Relaxed structures from a DFT study of one Pb atom on free-standing monolayer h-BN with a single B vacancy whose 3 rim atoms are replaced by O

They can include metastable forms and reference structures, such as a clean host or a free molecule. Learned potentials proposed many of the starting structures, and made any amorphous part.

A slab (B35N33O3Pb), relaxed in r2SCAN+rVV10:
72
Lattice="14.9964 0 0 -7.4982 12.9873 0 0 0 14" pbc="T T F"
N 0.002 5.776 5.546
N 2.502 5.772 5.55
B 1.253 6.494 5.548
N 1.251 7.936 5.548
N 3.751 7.934 5.55
B 0.002 8.657 5.55
B 2.501 8.655 5.548
N 2.497 10.097 5.545
B 1.249 10.821 5.55
O -6.16 12.215 5.541
B 7.499 0 5.556
N 2.462 1.419 5.55
N 4.989 1.44 5.554
N 7.499 1.443 5.556
N 10.009 1.44 5.57
O 0.004 1.542 5.571
B 3.726 2.148 5.553
B -1.202 2.181 5.613
B 1.223 2.173 5.558
B 6.244 2.162 5.557
B 8.753 2.163 5.564
B 11.262 2.156 5.621
N -1.247 3.617 5.556
N 1.252 3.615 5.554
N 3.744 3.597 5.553
N 6.248 3.605 5.558
N 8.751 3.606 5.566
N 11.256 3.599 5.571
B -2.498 4.332 5.564
B 0.004 4.338 5.551
B 2.502 4.33 5.553
B 4.996 4.323 5.556
B 7.499 4.328 5.561
B 10.001 4.325 5.565
N -2.499 5.772 5.553
N 5.002 5.77 5.555
N 7.5 5.773 5.558
N 9.998 5.771 5.557
B -3.749 6.492 5.556
B -1.248 6.494 5.55
B 3.752 6.492 5.552
B 6.252 6.498 5.556
B 8.747 6.499 5.557
N -3.747 7.934 5.555
N -1.248 7.936 5.551
N 6.255 7.946 5.553
N 8.745 7.946 5.554
B -4.996 8.656 5.556
B -2.497 8.656 5.554
B 4.999 8.655 5.553
B 7.5 8.686 5.553
N -4.99 10.096 5.555
N -2.493 10.097 5.555
N 0.002 10.1 5.55
N 4.993 10.095 5.554
N 7.501 10.145 5.55
B -6.222 10.846 5.55
B -3.74 10.817 5.555
B -1.246 10.822 5.554
B 3.743 10.814 5.55
B 6.228 10.841 5.558
O 6.165 12.213 5.57
N -3.74 12.26 5.555
N -1.247 12.265 5.555
N 1.25 12.265 5.552
N 3.742 12.259 5.555
B 5.008 12.937 5.613
B -5.006 12.953 5.55
B -2.496 12.985 5.555
B 2.497 12.984 5.563
N 12.54 1.418 5.696
Pb 12.573 1.399 8.459

A slab (B35N33O3Pb), relaxed in r2SCAN+rVV10:
72
Lattice="14.9964 0 0 -7.4982 12.9873 0 0 0 14" pbc="T T F"
B 5 0 5.683
B 7.497 0.001 5.68
B 9.994 0 5.684
N 2.459 1.421 5.694
N 4.986 1.442 5.682
N 7.497 1.444 5.679
N 10.008 1.442 5.682
N 12.535 1.421 5.694
O -0.001 1.54 5.737
B -1.224 2.178 5.712
B 1.221 2.177 5.712
B 3.724 2.151 5.687
B 6.242 2.164 5.681
B 8.752 2.164 5.681
B 11.27 2.151 5.687
N -1.251 3.616 5.691
N 1.248 3.616 5.69
N 3.741 3.599 5.684
N 6.245 3.607 5.68
N 8.748 3.607 5.68
N 11.253 3.599 5.684
B -2.502 4.331 5.687
B -0.001 4.338 5.694
B 2.499 4.331 5.687
B 4.994 4.325 5.682
B 7.497 4.329 5.681
B 10 4.325 5.683
N -2.502 5.773 5.685
N -0.001 5.777 5.689
N 2.499 5.773 5.685
N 4.998 5.772 5.682
N 7.497 5.774 5.681
N 9.995 5.772 5.682
B -1.252 6.495 5.688
B 1.25 6.495 5.688
B 3.749 6.493 5.684
B 6.249 6.499 5.683
B 8.745 6.499 5.683
B 11.245 6.493 5.684
N -3.75 7.935 5.683
N -1.251 7.937 5.686
N 1.248 7.937 5.686
N 3.748 7.935 5.684
N 6.252 7.948 5.684
N 8.742 7.947 5.684
B -4.999 8.656 5.686
B -2.5 8.657 5.686
B -0.001 8.658 5.686
B 2.497 8.657 5.686
B 4.996 8.656 5.686
B 7.497 8.686 5.688
N -4.993 10.097 5.688
N -2.497 10.099 5.685
N -0.001 10.101 5.683
N 2.494 10.099 5.685
N 4.991 10.097 5.688
N 7.497 10.146 5.693
B -6.225 10.84 5.71
B -3.743 10.819 5.69
B -1.249 10.823 5.683
B 1.247 10.823 5.684
B 3.74 10.819 5.69
B 6.223 10.84 5.71
O -6.166 12.218 5.734
O 6.164 12.218 5.734
N -3.744 12.262 5.686
N -1.25 12.266 5.68
N 1.247 12.266 5.68
N 3.741 12.262 5.687
B -5.003 12.958 5.709
B 5 12.957 5.71
Pb -0.001 0.003 8.321

A slab (B35N33O3Pb), relaxed in r2SCAN+rVV10:
72
Lattice="14.9964 0 0 -7.4982 12.9873 0 0 0 14" pbc="T T F"
O 12.706 0.164 5.69
Pb 7.2 12.366 5.876
B 12.236 0.228 6.937
B 6.355 10.76 7.52
N 3.723 12.283 7.487
O -0.026 1.527 7.569
N 5.061 10.105 7.645
B 3.79 10.849 7.609
N 12.498 1.467 7.721
B 1.21 2.149 7.782
B 13.734 2.182 7.755
N 2.544 10.106 7.825
B 2.507 12.976 7.819
N 2.449 1.385 7.886
N 1.251 3.587 7.898
N 3.782 7.934 7.92
B 2.535 8.663 7.911
B 5.033 8.665 7.885
B 1.285 10.813 7.942
N 4.986 1.419 8.038
N 10.006 1.436 7.964
B 3.724 2.125 7.964
B 11.263 2.162 7.989
N -1.241 3.602 8.007
N 3.745 3.573 7.967
B 0.007 4.322 7.989
B 2.506 4.311 7.951
B 5.001 4.304 8.034
N 2.518 5.756 7.979
N 5.011 5.752 8.034
B 1.274 6.487 8.016
B 3.77 6.486 7.979
N 1.283 7.932 8.006
N 6.272 7.926 8.048
N 7.544 10.078 8.016
O -6.155 12.165 8.01
N 1.263 12.253 7.971
B -4.991 12.926 8.003
N 7.501 1.427 8.076
B 6.247 2.143 8.072
B 8.759 2.147 8.083
N 6.25 3.586 8.093
N 0.022 5.762 8.067
B 6.261 6.478 8.101
B 0.031 8.647 8.079
B 7.525 8.634 8.148
N 0.033 10.088 8.058
B -6.192 10.777 8.117
B -1.217 10.805 8.128
N -3.734 12.237 8.111
N -1.235 12.248 8.101
B -2.484 12.965 8.084
B 0.017 12.971 8.055
N 8.755 3.589 8.187
N 11.261 3.595 8.188
B -2.489 4.316 8.152
B 7.505 4.308 8.168
B 10.009 4.307 8.238
N -2.477 5.756 8.233
N 7.507 5.753 8.202
B -1.227 6.479 8.164
N -1.219 7.922 8.179
B -2.469 8.636 8.243
N -2.467 10.08 8.217
B -3.714 10.793 8.209
N 10.013 5.751 8.301
B -3.728 6.469 8.293
B 8.762 6.468 8.274
N -3.72 7.912 8.31
N 8.768 7.912 8.288
B -4.971 8.622 8.3
N -4.961 10.066 8.261
